Relaxed structures from a DFT study of the aqueous cleavage of the Zn-O bond of Zn(OH)(H2O)2-OIn(OH)2(H2O) (a cluster model of an oxide of In, Ga, Zn or Sn, such as IGZO or ITO) by acid hydrolysis with H3O⁺; 3 further explicit waters, hydrolysis

They can include metastable forms and fragments. Learned potentials proposed many of the starting structures.

The reactants' complex (18 H, 1 In, 11 O and 1 Zn atoms, charge +1, singlet), relaxed in B3LYP-D4 in a continuum of water:
31
pbc="F F F"
O -1.338 -2.333 -0.753
In 0.671 -2.3 -0.178
O 0.743 -2.17 1.891
O 1.996 -3.605 -1.025
O 0.907 -0.238 -0.61
Zn -0.356 1.099 0.403
O -1.507 2.619 1.452
O -2.04 -0.211 0.653
O 1.157 2.621 0.276
O -1.751 -0.569 -2.746
O 0.383 0.399 2.275
O -1.256 1.704 -1.42
O 3.224 0.873 0.202
H -1.758 -3.204 -0.704
H 1.553 -2.564 2.248
H 1.746 -3.76 -1.95
H -0.668 2.247 -1.967
H -2.418 2.699 1.125
H -1.905 -1.078 0.17
H -2.172 -0.447 1.583
H 1.149 3.237 1.025
H 2.041 2.173 0.293
H -2.662 -0.648 -3.069
H -1.649 -1.288 -2.064
H -1.596 2.431 2.4
H 0.579 -0.591 2.206
H 1.229 0.818 2.496
H 0.821 -0.083 -1.564
H -1.464 0.892 -1.966
H 2.475 0.328 -0.159
H 3.862 0.951 -0.524

The products' complex (18 H, 1 In, 11 O and 1 Zn atoms, charge +1, singlet), relaxed in B3LYP-D4 in a continuum of water:
31
pbc="F F F"
O -0.419 -1.538 -1.406
In 1.214 -2.08 -0.218
O 0.645 -1.755 1.77
O 1.763 -4.004 -0.687
O 2.639 -0.584 -0.497
Zn -0.416 1.598 0.378
O -1.166 3.255 1.356
O -1.745 0.086 0.148
O 0.327 0.813 2.174
O -0.136 0.528 -3.095
O 1.485 1.694 -0.359
O -1.05 2.43 -1.476
O -1.966 -1.558 2.29
H -0.88 -2.311 -1.766
H 1.221 -2.228 2.389
H 2.496 -4.282 -0.115
H -0.781 1.764 -2.174
H -0.79 3.446 2.231
H -1.917 -0.451 0.966
H -1.336 -0.575 -0.497
H 0.523 -0.174 2.072
H 1.164 1.225 2.439
H -0.23 -0.288 -2.529
H -0.626 0.337 -3.908
H -1.136 4.091 0.862
H 1.968 0.788 -0.433
H 1.533 2.095 -1.241
H 3.082 -0.69 -1.353
H -2.014 2.511 -1.545
H -2.451 -2.365 2.063
H -1.003 -1.779 2.162
